Relaxed structures from a DFT study of La on Si's site in a stack of amorphous SiO2 between TiN(001) electrodes with 1.7 more O per nm²

They can include metastable forms and reference structures, such as a clean host or a free molecule. Learned potentials proposed many of the starting structures, and made any amorphous part.

A periodic cell (LaN65O92Si43Ti65), relaxed in r2SCAN:
266
Lattice="10.79 0 0 0 10.79 0 -0.142 -1.2255 29.3194" pbc="T T T"
N 3.233 2.707 0.049
N 4.905 5.174 0.041
N 2.397 6.9 0.038
Ti 4.431 7.332 0.042
N 4.005 9.345 0.044
N 1.551 0.225 0.12
Ti 3.623 0.58 0.078
N 5.745 1.044 0.114
Ti 7.835 1.399 0.119
N 9.93 1.875 0.103
Ti 9.582 3.97 0.085
N 0.779 4.362 0.065
N 6.586 7.717 0.115
N 10.688 8.529 0.144
N 8.251 10.19 0.055
Ti 1.197 2.295 0.192
Ti 2.819 4.772 0.156
N 9.033 6.049 0.154
Ti 8.646 8.136 0.213
Ti 10.291 10.619 0.218
N 3.667 0.633 2.141
N 7.808 1.482 2.149
N 5.342 3.132 2.116
N 9.46 3.958 2.147
N 2.836 4.794 2.139
Ti 4.943 5.194 2.129
N 6.982 5.611 2.121
N 4.479 7.27 2.134
N 6.141 9.769 2.143
Ti 1.603 0.166 2.206
Ti 5.736 1.056 2.155
Ti 9.878 1.911 2.206
N 1.186 2.297 2.163
Ti 3.311 2.707 2.155
Ti 0.724 4.411 2.194
Ti 9.045 6.002 2.196
N 0.34 6.449 2.159
Ti 2.418 6.915 2.171
Ti 6.528 7.67 2.188
N 8.64 8.109 2.191
Ti 10.767 8.496 2.223
N 1.998 8.937 2.165
Ti 4.047 9.35 2.153
Ti 8.203 10.204 2.199
N 10.296 10.598 2.196
Ti 7.385 3.55 2.272
Ti 3.679 0.642 4.228
Ti 2.833 4.792 4.25
N 1.596 0.215 4.297
N 5.729 1.048 4.271
Ti 7.799 1.443 4.299
N 9.89 1.884 4.318
Ti 1.193 2.296 4.313
N 3.252 2.711 4.263
Ti 5.297 3.135 4.32
N 7.401 3.552 4.284
Ti 9.491 3.971 4.257
N 0.76 4.381 4.297
N 4.905 5.206 4.262
Ti 6.962 5.633 4.262
N 9.055 6.031 4.305
Ti 0.348 6.452 4.306
N 2.409 6.873 4.288
Ti 4.482 7.278 4.277
N 6.556 7.699 4.293
Ti 8.638 8.11 4.316
N 10.725 8.506 4.304
N 4.073 9.357 4.286
Ti 6.159 9.758 4.29
N 8.22 10.174 4.301
Ti 10.292 10.577 4.299
Ti 1.998 8.938 4.367
N 10.301 -0.2 6.427
Ti 1.628 0.21 6.409
N 3.672 0.651 6.433
Ti 5.725 1.047 6.385
N 7.812 1.475 6.432
Ti 9.885 1.898 6.351
N 1.165 2.295 6.38
Ti 3.22 2.696 6.356
N 5.328 3.142 6.401
Ti 7.447 3.579 6.393
Ti 0.695 4.377 6.414
N 2.827 4.793 6.413
Ti 4.938 5.228 6.389
N 6.979 5.618 6.444
Ti 9.032 5.979 6.412
Ti 2.427 6.874 6.402
N 4.483 7.288 6.434
Ti 6.544 7.673 6.393
N 8.639 8.09 6.419
Ti 10.726 8.498 6.407
Ti 4.088 9.386 6.413
N 6.154 9.767 6.419
Ti 8.208 10.181 6.396
N 9.469 3.937 6.463
N 0.337 6.439 6.461
N 2.011 8.935 6.453
Ti 10.274 -0.341 8.448
Ti 7.754 1.448 8.425
Ti 1.264 2.298 8.397
N 3.239 2.75 8.39
Ti 5.299 3.154 8.369
N 0.732 4.316 8.447
Ti 2.852 4.781 8.438
N 6.553 7.695 8.447
Ti 8.63 8.075 8.415
N 1.611 0.213 8.486
N 5.758 1.081 8.515
N 7.391 3.555 8.52
N 4.883 5.216 8.527
N 9.037 6.034 8.545
N 2.451 6.859 8.505
Ti 4.477 7.29 8.48
Ti 2.022 8.964 8.481
N 4.076 9.418 8.496
N 8.241 10.174 8.482
N 10.711 8.489 8.552
Ti 6.174 9.785 8.594
Ti 3.716 0.718 8.738
Ti 0.376 6.449 8.662
Ti 6.913 5.649 8.754
Ti 9.392 4.097 8.874
N 9.836 1.784 9.033
O 6.344 9.651 10.441
O 1.169 2.093 10.52
O 0.627 6.076 10.469
O 3.657 1.438 10.563
Si 10.447 1.456 10.611
O 6.827 5.879 10.585
O 10.521 -0.217 10.674
O 9.336 4.151 10.748
O 2.655 4.104 10.853
O 4.212 8.04 10.895
O 1.83 8.815 10.905
Si 2.623 2.459 11.245
Si 1.54 5.218 11.47
Si 5.467 8.958 11.551
Si 0.705 9.711 11.704
O 8.567 7.551 11.757
Si 2.882 7.883 11.84
Si 7.186 6.668 11.929
O 9.869 2.021 12
O 2.48 6.358 12.137
Si 9.888 3.663 12.197
O 0.589 4.306 12.404
O 6.143 7.79 12.413
O 1.417 0.049 12.547
O -0.033 8.642 12.606
O 4.94 10.097 12.555
O 2.545 2.285 12.855
Si 9.407 7.933 13.107
O 7.286 5.674 13.189
O 3.082 8.546 13.297
O 9.103 3.946 13.575
Si 2.046 0.985 13.717
O 9.716 6.503 13.807
Si 4.122 9.676 13.897
Si 8.565 5.375 14.127
O 8.678 8.951 14.124
O 3.284 0.182 14.376
O 0.895 1.274 14.792
O 5.122 9.085 14.986
O 8.155 5.51 15.674
Si 8.873 9.225 15.741
O 10.196 -0.611 15.955
Si 0.506 0.602 16.247
O 7.39 9.696 16.284
O 9.349 7.802 16.352
Si 5.769 9.304 16.479
Si 9.046 6.28 16.814
O 1.964 0.439 16.953
O 10.326 5.322 16.991
O 4.792 -0.335 17.124
O 10.392 1.615 17.111
O 5.723 7.885 17.266
O 2.699 8.917 17.529
Si 3.209 -0.393 17.699
O 1.864 5.097 18.116
Si 0.347 4.83 18.342
O 8.385 6.473 18.264
Si 10.196 1.915 18.683
Si 5.596 7.394 18.835
O 10.647 3.421 18.92
O 6.084 5.804 18.946
La 2.087 7.261 18.909
O 8.65 1.779 19.128
O 3.386 0.259 19.207
O 0.35 0.914 19.532
O 10.542 5.858 19.537
O 4.184 7.403 19.508
O 6.452 8.583 19.611
Si 8.991 6.288 19.759
O 6.578 0.492 20.023
O 6.572 3.194 20.014
Si 7.461 1.832 20.223
Si 6.496 4.83 20.178
O 8.043 5.229 20.546
O 8.995 7.671 20.544
Si 6.277 9.803 20.662
Si 3.476 0.156 20.823
Si 0.435 0.269 21.014
O 2.576 5.474 20.984
O 10.053 -0.838 21.057
O 1.686 7.986 21.081
O 4.732 -0.838 21.219
O 1.951 -0.185 21.32
O 5.423 5.191 21.346
Si 8.993 8.871 21.601
O 3.768 1.542 21.666
O 8.102 1.741 21.733
O 7.488 9.495 21.749
Si 3.923 5.293 21.923
Si 2.069 6.761 21.97
O -0.04 1.37 22.12
Si 9.315 1.659 22.796
O 3.705 3.958 22.789
O 3.512 6.622 22.817
O 0.796 6.346 22.89
Si 3.701 2.385 23.035
O 9.593 8.316 23.008
O 9.079 5.807 23.22
O 9.462 3.126 23.464
Si 10.229 6.917 23.52
O 7.052 4.089 23.755
O 2.331 2.118 23.91
O 5.105 2.138 23.884
Si 8.634 4.433 23.913
O 9.058 0.538 23.992
Si 6.08 3.149 24.663
O 3.832 0.119 25.093
O 10.64 7.168 25.089
O 1.748 9.159 25.068
Si 1.445 2.205 25.251
Si 9.712 0.231 25.458
O 0.326 1.052 25.453
O 0.673 3.594 25.532
O 5.102 4.147 25.509
O 9.028 4.706 25.464
O 6.282 6.595 25.585
O 4.13 8.248 25.551
O 7.095 2.424 25.709
Si 3.186 9.524 25.672
Si 0.516 8.411 25.859
O 10.117 9.527 25.966
Si 10.21 4.161 26.391
Si 5.78 5.269 26.423
Si 5.289 7.583 26.42
Si 3.716 0.928 26.534
O 2.496 1.993 26.5
O 8.628 0.64 26.628
Si 7.965 2.095 27.02
O 3.215 -0.548 27.235
O 9.397 2.964 27.243
O 4.641 6.214 27.249
O 4.971 1.565 27.257
O 1.231 7.976 27.259
O 6.87 4.643 27.392
O -0.01 5.218 27.433
O 6 8.605 27.394
N 7.375 2.135 28.671
Ti 1.727 7.736 29.039
Ti 5.11 1.852 29.136
Ti 6.841 4.512 29.265
Ti 0.193 5.256 29.264
Ti 6.065 8.548 29.275

A periodic cell (LaN65O92Si43Ti65), relaxed in r2SCAN:
266
Lattice="10.79 0 0 0 10.79 0 -0.142 -1.2255 29.3194" pbc="T T T"
N 4.896 5.181 0.021
N 2.39 6.917 0.034
Ti 4.425 7.344 0.038
N 1.542 0.248 0.143
N 5.732 1.088 0.124
Ti 7.831 1.425 0.113
N 9.915 1.893 0.085
N 3.234 2.738 0.069
Ti 9.564 3.99 0.076
N 0.765 4.381 0.056
N 9.022 6.064 0.15
N 6.575 7.734 0.1
N 4.002 9.354 0.072
N 8.238 10.213 0.055
Ti 1.184 2.31 0.195
Ti 2.817 4.791 0.164
Ti 8.635 8.155 0.213
N 10.674 8.55 0.158
Ti 10.277 10.635 0.224
N 7.796 1.501 2.15
N 5.334 3.151 2.136
N 9.449 3.974 2.147
N 2.827 4.808 2.14
Ti 4.936 5.195 2.122
N 6.972 5.623 2.112
N 4.471 7.284 2.128
N 6.13 9.788 2.147
Ti 1.598 0.19 2.215
N 3.659 0.652 2.153
Ti 5.721 1.092 2.159
Ti 9.864 1.929 2.198
N 1.176 2.316 2.166
Ti 3.308 2.72 2.17
Ti 0.714 4.423 2.188
Ti 9.03 6.014 2.19
N 0.329 6.464 2.16
Ti 2.413 6.928 2.169
Ti 6.516 7.679 2.18
N 8.626 8.125 2.191
Ti 10.754 8.512 2.225
N 1.989 8.954 2.161
Ti 4.038 9.374 2.17
Ti 8.19 10.224 2.198
N 10.286 10.617 2.198
Ti 7.372 3.565 2.284
Ti 2.826 4.805 4.245
N 1.587 0.229 4.299
Ti 3.673 0.657 4.26
N 5.718 1.063 4.276
Ti 7.79 1.457 4.299
N 9.879 1.897 4.32
Ti 1.176 2.31 4.309
N 3.244 2.724 4.268
Ti 5.29 3.149 4.34
N 7.391 3.566 4.289
Ti 9.48 3.982 4.266
N 0.75 4.394 4.295
N 4.895 5.218 4.262
Ti 6.949 5.647 4.25
N 9.043 6.043 4.303
Ti 0.338 6.462 4.301
N 2.398 6.885 4.286
Ti 4.473 7.29 4.284
N 6.545 7.711 4.291
Ti 8.626 8.119 4.317
N 10.713 8.519 4.303
N 4.063 9.371 4.289
Ti 6.149 9.771 4.285
N 8.209 10.186 4.3
Ti 10.278 10.593 4.302
Ti 1.987 8.95 4.36
N 10.287 -0.193 6.421
Ti 1.614 0.219 6.409
Ti 5.715 1.056 6.389
N 7.801 1.483 6.434
Ti 9.875 1.905 6.367
N 1.156 2.304 6.379
Ti 3.208 2.708 6.354
N 5.317 3.151 6.411
Ti 7.432 3.593 6.398
Ti 0.686 4.387 6.413
N 2.818 4.803 6.411
Ti 4.929 5.239 6.395
N 6.967 5.628 6.443
Ti 9.019 5.992 6.414
Ti 2.415 6.881 6.4
N 4.472 7.296 6.428
Ti 6.535 7.677 6.398
N 8.627 8.098 6.414
Ti 10.712 8.504 6.401
N 1.999 8.943 6.448
Ti 4.08 9.393 6.407
N 6.142 9.773 6.422
Ti 8.193 10.186 6.396
N 3.66 0.66 6.451
N 9.458 3.948 6.471
N 0.325 6.446 6.457
Ti 10.263 -0.341 8.435
Ti 7.738 1.451 8.424
Ti 1.253 2.305 8.394
N 3.226 2.758 8.392
Ti 5.289 3.162 8.375
N 0.729 4.324 8.447
Ti 2.837 4.787 8.433
Ti 8.614 8.076 8.409
N 1.594 0.215 8.487
N 5.746 1.084 8.521
N 7.374 3.564 8.522
N 4.875 5.224 8.534
N 9.021 6.043 8.546
N 2.436 6.865 8.504
Ti 4.465 7.296 8.468
N 6.542 7.693 8.458
N 10.699 8.492 8.546
Ti 2.006 8.964 8.471
N 4.061 9.42 8.499
N 8.226 10.178 8.484
Ti 6.16 9.792 8.594
Ti 3.703 0.715 8.721
Ti 0.37 6.455 8.655
Ti 9.383 4.103 8.824
Ti 6.9 5.655 8.781
N 9.828 1.782 9.008
O 1.148 2.09 10.52
O 0.616 6.075 10.473
O 6.32 9.643 10.451
O 3.642 1.433 10.569
Si 10.427 1.45 10.585
O 6.83 5.856 10.632
O 10.487 -0.223 10.665
O 9.328 4.147 10.717
O 2.643 4.093 10.862
O 4.166 8.041 10.904
O 1.755 8.764 10.914
Si 2.604 2.448 11.244
Si 1.522 5.204 11.462
Si 5.433 8.945 11.546
Si 0.661 9.704 11.695
O 8.551 7.545 11.809
Si 2.833 7.86 11.835
O 9.842 2.007 11.977
Si 7.168 6.661 11.969
Si 9.874 3.651 12.152
O 2.459 6.334 12.156
O 0.57 4.291 12.397
O 6.104 7.778 12.418
O 1.433 0.038 12.493
O 4.903 10.082 12.561
O 10.691 8.722 12.68
O 2.51 2.277 12.864
Si 9.382 7.929 13.153
O 7.293 5.724 13.282
O 3.014 8.536 13.293
O 9.091 3.936 13.535
Si 2.001 0.964 13.69
O 9.751 6.507 13.851
Si 4.06 9.657 13.876
Si 8.613 5.356 14.135
O 8.596 8.868 14.211
O 3.231 0.162 14.381
O 0.792 1.202 14.732
O 5.042 9.018 14.966
O 8.319 5.374 15.719
Si 8.754 9.184 15.811
O 10.069 -0.632 16.007
Si 0.399 0.578 16.202
O 7.256 9.671 16.321
O 9.189 7.789 16.526
Si 5.66 9.169 16.464
O 1.891 0.431 16.859
Si 9.1 6.214 16.872
O 10.328 1.629 17.082
O 10.533 5.489 17.094
O 4.538 -0.641 17.168
O 5.738 7.723 17.217
Si 3 -0.398 17.771
O 2.15 9.082 18.042
O 8.355 6.127 18.304
Si 0.496 4.968 18.455
O 1.976 5.478 18.511
Si 10.267 2.03 18.639
O 0.251 3.42 18.784
Si 5.544 7.45 18.829
O 3.363 0.48 19.133
O 8.733 2.181 19.154
O 5.967 5.904 19.283
O 4.083 7.712 19.312
O 0.275 0.913 19.505
La 1.935 7.496 19.52
O 6.473 8.66 19.479
O 10.508 5.774 19.714
Si 8.936 6.161 19.814
O 6.736 0.587 19.876
Si 7.534 1.959 20.226
O 6.5 3.242 20.185
Si 6.462 4.87 20.435
O 8.87 7.615 20.458
Si 6.353 9.91 20.493
Si 3.471 0.149 20.71
O 8.035 5.182 20.73
Si 0.45 0.12 20.895
O 10.194 9.68 20.894
O 4.808 -0.744 21.029
O 1.963 -0.508 21.04
O 3.166 6.522 21.472
Si 8.962 8.816 21.508
O 7.534 9.582 21.609
O 3.575 1.4 21.724
O 8.213 1.73 21.699
O 5.54 5.226 21.745
O 0.025 1.1 22.111
O 3.366 3.891 22.234
Si 4.029 5.34 22.269
Si 9.409 1.572 22.781
O 1.095 7.146 22.807
Si 3.618 2.45 22.936
Si 2.715 7.219 22.915
O 9.466 8.277 22.954
O 9.624 5.691 23.092
O 3.258 8.716 23.205
O 9.697 3.05 23.381
Si 10.393 7.065 23.502
O 5.12 2.447 23.629
O 7.32 4.101 23.605
O 3.621 6.086 23.704
Si 8.917 4.404 23.804
O 2.354 2.237 23.938
O 9.023 0.489 23.954
Si 6.211 3.284 24.509
Si 3.24 9.323 24.739
O 3.846 0.021 25.001
O -0.088 7.237 25.076
O 1.666 9.264 25.068
O 0.259 1.104 25.338
Si 1.459 2.185 25.29
O 5.272 4.335 25.308
Si 9.675 0.25 25.448
O 9.16 4.714 25.364
O 7.102 2.473 25.599
O 0.765 3.598 25.644
O 6.344 6.749 25.629
O 4.072 8.235 25.564
Si 0.529 8.491 25.925
O 10.082 9.562 25.991
Si 10.252 4.186 26.419
Si 5.861 5.372 26.385
Si 3.705 0.703 26.523
O 2.474 1.781 26.478
Si 5.25 7.66 26.452
O 8.583 0.695 26.576
Si 7.927 2.158 26.967
O 4.94 1.538 27.156
O 9.372 3.007 27.208
O 4.662 6.234 27.22
O 1.196 8.006 27.297
O 3.334 -0.548 27.446
O 6.893 4.66 27.352
O -0.036 5.283 27.439
O 5.947 8.688 27.42
N 7.337 2.161 28.609
Ti 5.102 1.85 29.006
Ti 1.733 7.763 29.08
Ti 3.481 -0.613 29.307
Ti 6.824 4.526 29.263
Ti 0.184 5.279 29.29
Ti 6.046 8.565 29.298

A periodic cell (LaN65O92Si43Ti65), relaxed in r2SCAN:
266
Lattice="10.79 0 0 0 10.79 0 -0.142 -1.2255 29.3194" pbc="T T T"
N 4.902 5.188 0.026
N 2.399 6.922 0.045
Ti 4.434 7.353 0.042
N 5.736 1.1 0.127
Ti 7.835 1.435 0.114
N 9.919 1.9 0.088
N 3.238 2.747 0.067
Ti 9.565 3.992 0.074
N 0.769 4.387 0.065
N 6.581 7.742 0.103
N 4.013 9.365 0.08
N 8.243 10.221 0.059
N 1.551 0.266 0.157
Ti 1.188 2.317 0.202
Ti 2.823 4.8 0.171
N 9.027 6.071 0.153
Ti 8.641 8.163 0.217
N 10.678 8.557 0.162
Ti 10.284 10.642 0.228
N 5.339 3.159 2.144
N 2.831 4.815 2.147
Ti 4.942 5.201 2.128
N 6.976 5.63 2.119
N 4.476 7.292 2.133
Ti 1.604 0.202 2.222
N 3.664 0.662 2.156
Ti 5.725 1.103 2.164
N 7.8 1.509 2.154
Ti 9.867 1.937 2.203
N 1.18 2.325 2.172
Ti 3.314 2.728 2.174
N 9.453 3.981 2.151
Ti 0.716 4.43 2.194
Ti 9.034 6.02 2.195
N 0.333 6.471 2.166
Ti 2.42 6.933 2.176
Ti 6.521 7.686 2.184
N 8.63 8.133 2.195
Ti 10.756 8.519 2.23
N 1.994 8.962 2.163
Ti 4.046 9.386 2.177
N 6.135 9.797 2.151
Ti 8.193 10.233 2.202
N 10.291 10.625 2.203
Ti 7.376 3.572 2.292
Ti 2.83 4.812 4.25
N 1.591 0.236 4.305
Ti 3.677 0.665 4.267
N 5.722 1.07 4.281
Ti 7.794 1.464 4.305
N 9.883 1.903 4.325
Ti 1.18 2.317 4.316
N 3.248 2.731 4.272
Ti 5.294 3.156 4.346
N 7.395 3.573 4.295
Ti 9.484 3.989 4.271
N 0.753 4.401 4.3
N 4.898 5.226 4.266
Ti 6.953 5.654 4.255
N 9.047 6.05 4.307
Ti 0.342 6.469 4.306
N 2.402 6.892 4.292
Ti 4.476 7.297 4.289
N 6.549 7.719 4.295
Ti 8.63 8.126 4.321
N 10.717 8.526 4.308
N 4.067 9.378 4.293
Ti 6.152 9.779 4.289
N 8.213 10.193 4.304
Ti 10.282 10.6 4.306
Ti 1.991 8.958 4.361
N 10.29 -0.187 6.425
Ti 1.617 0.227 6.413
Ti 5.717 1.063 6.394
N 7.804 1.489 6.438
Ti 9.878 1.911 6.373
N 1.159 2.311 6.385
Ti 3.211 2.714 6.36
N 5.319 3.157 6.416
Ti 7.435 3.598 6.402
Ti 0.689 4.393 6.418
N 2.821 4.809 6.416
Ti 4.93 5.245 6.397
N 6.97 5.634 6.446
Ti 9.023 5.999 6.418
Ti 2.417 6.888 6.404
N 4.474 7.303 6.431
Ti 6.538 7.683 6.401
N 8.63 8.105 6.418
Ti 10.715 8.511 6.406
Ti 4.083 9.401 6.411
N 6.145 9.78 6.425
Ti 8.196 10.191 6.4
N 3.663 0.667 6.457
N 9.461 3.954 6.477
N 0.328 6.453 6.462
N 2.002 8.95 6.451
Ti 10.266 -0.336 8.439
Ti 7.74 1.457 8.427
Ti 1.256 2.312 8.4
N 3.229 2.764 8.4
Ti 5.291 3.168 8.38
Ti 2.838 4.794 8.436
Ti 8.615 8.082 8.414
N 1.596 0.222 8.493
N 5.747 1.091 8.529
N 7.376 3.568 8.524
N 0.731 4.33 8.453
N 4.875 5.23 8.533
N 2.438 6.872 8.508
Ti 4.465 7.302 8.47
N 6.544 7.698 8.457
Ti 2.009 8.972 8.474
N 4.063 9.426 8.504
N 8.229 10.184 8.487
N 9.023 6.048 8.55
N 10.702 8.497 8.551
Ti 6.162 9.797 8.592
Ti 3.705 0.724 8.732
Ti 0.373 6.462 8.659
Ti 9.385 4.11 8.826
Ti 6.9 5.659 8.772
N 9.831 1.786 9.008
O 6.333 9.629 10.447
O 1.147 2.094 10.527
O 0.619 6.081 10.478
O 3.635 1.438 10.588
Si 10.426 1.455 10.586
O 6.808 5.85 10.621
O 10.492 -0.217 10.67
O 9.327 4.148 10.718
O 2.642 4.097 10.885
O 4.161 8.039 10.9
O 1.758 8.783 10.93
Si 2.596 2.453 11.262
Si 1.517 5.21 11.474
Si 5.436 8.937 11.536
Si 0.652 9.709 11.709
O 8.532 7.543 11.778
Si 2.832 7.867 11.84
O 9.84 2.006 11.979
Si 7.155 6.652 11.956
Si 9.867 3.65 12.154
O 2.45 6.345 12.171
O 0.563 4.293 12.403
O 6.093 7.77 12.418
O 1.395 0.035 12.547
O 4.91 10.089 12.536
O 10.671 8.714 12.671
O 2.482 2.277 12.884
Si 9.368 7.901 13.126
O 7.287 5.71 13.259
O 3.025 8.55 13.295
O 9.078 3.916 13.533
Si 2.006 0.959 13.721
O 9.751 6.472 13.791
Si 4.073 9.68 13.853
Si 8.604 5.344 14.124
O 8.568 8.818 14.198
O 3.268 0.186 14.377
O 0.873 1.15 14.85
O 5.057 9.067 14.954
O 8.292 5.362 15.69
Si 8.782 9.056 15.805
O 10.045 10.087 15.999
Si 0.415 0.435 16.254
O 9.353 7.659 16.405
O 7.278 9.487 16.39
Si 5.627 9.207 16.46
O 1.823 -0.016 16.958
Si 8.832 6.227 16.976
O 10.409 1.533 17.129
O 4.615 -0.489 17.152
O 5.398 7.796 17.239
O 9.81 5.148 17.694
Si 3.118 -0.494 17.877
O 7.584 6.617 17.906
O 2.759 8.846 18.425
O 1.515 5.56 18.527
Si 6.215 7.203 18.499
Si 10.225 1.863 18.691
Si 0.161 4.79 18.831
O 0.274 3.193 18.994
O 8.665 2.043 19.114
O 9.837 7.406 19.134
O 3.31 0.532 19.163
O 5.585 5.853 19.196
O 0.107 0.622 19.499
La 1.373 7.523 19.523
O 6.423 8.489 19.525
O 6.681 0.49 19.912
O 6.466 3.209 20.133
Si 7.472 1.896 20.207
O 7.916 5.3 20.201
Si 9.165 6.367 20.164
Si 6.378 4.862 20.263
O 10.428 5.317 20.329
Si 6.299 9.797 20.511
Si 3.409 0.106 20.725
O 4.715 9.913 20.942
Si 0.345 0.017 20.97
O 1.892 -0.544 21.069
O 10.098 9.564 21.134
O 3.133 6.624 21.286
O 8.64 7.318 21.35
O 5.523 5.239 21.625
O 8.156 1.738 21.69
O 7.415 9.552 21.715
O 3.592 1.331 21.76
Si 8.856 8.801 21.886
O -0.03 1.135 22.072
O 3.361 3.894 22.065
Si 3.985 5.374 22.08
O 1.052 7.234 22.744
Si 9.363 1.607 22.768
Si 2.686 7.273 22.782
Si 3.621 2.497 22.871
O 9.659 5.748 23.207
O 3.259 8.74 23.158
O 9.651 3.081 23.373
O 9.48 8.444 23.36
O 3.568 6.092 23.52
O 5.119 2.536 23.571
O 7.315 4.188 23.615
Si 10.419 7.128 23.615
Si 8.915 4.449 23.846
O 9.012 0.495 23.929
O 2.369 2.321 23.896
Si 6.207 3.337 24.492
Si 3.288 9.328 24.701
O 3.896 0.024 24.979
O 1.729 9.294 25.085
Si 1.473 2.204 25.246
O 0.09 7.201 25.157
O 0.276 1.115 25.25
O 5.261 4.358 25.322
Si 9.704 0.248 25.413
O 9.146 4.706 25.415
O 4.142 8.231 25.492
O 7.106 2.498 25.569
O 0.766 3.6 25.638
O 6.386 6.751 25.655
Si 0.613 8.521 25.965
O 10.149 9.58 26
O 2.483 1.769 26.427
Si 10.266 4.179 26.437
Si 5.869 5.38 26.401
Si 5.277 7.672 26.445
Si 3.723 0.704 26.498
O 8.607 0.706 26.532
Si 7.936 2.159 26.939
O 4.943 1.551 27.144
O 9.388 2.994 27.218
O 4.669 6.257 27.219
O 1.266 8.054 27.346
O 3.355 -0.539 27.437
O 6.892 4.654 27.364
O 5.947 8.709 27.423
O -0.01 5.274 27.452
N 7.341 2.147 28.583
Ti 5.112 1.857 28.992
Ti 1.758 7.77 29.127
Ti 3.486 -0.596 29.3
Ti 6.829 4.534 29.27
Ti 0.189 5.288 29.299
Ti 6.047 8.574 29.303
